Relaxed point defects in Sm3Y2PbPt2 (Cmcm)

Each is one defect in a periodic cell, named by the atoms that it adds and removes. Nearby atoms may have rearranged, and its site needn't be the most stable one. Unless it was free, the lattice is the bulk crystal's, which may come from another functional.

One interstitial H atom (HPb2Pt4Sm6Y4), relaxed in r2SCAN with the lattice free:
17
Lattice="0.028 0.0136 6.6293 -0.0298 8.5405 0.0176 -7.5876 -12.7846 -0.0603" pbc="T T T"
Y -2.685 -4.012 0.026
Y -4.92 -0.448 0.126
Sm -5.641 -5.321 1.301
Pt -3.083 1.571 1.429
Sm -0.018 1.901 1.723
Pb -0.01 5.045 1.774
Pt -4.525 -2.696 2.006
Sm -2.016 -1.151 2.225
Y -4.872 -8.204 3.422
Y -2.731 3.74 3.363
Sm -5.624 -3.326 4.615
Pt -3.087 -1.769 4.787
Sm -7.546 -6.348 5.034
Pb 0.004 3.304 5.063
Pt -4.475 -6.053 5.355
Sm -1.926 0.862 5.465
H -7.419 -4.277 6.47
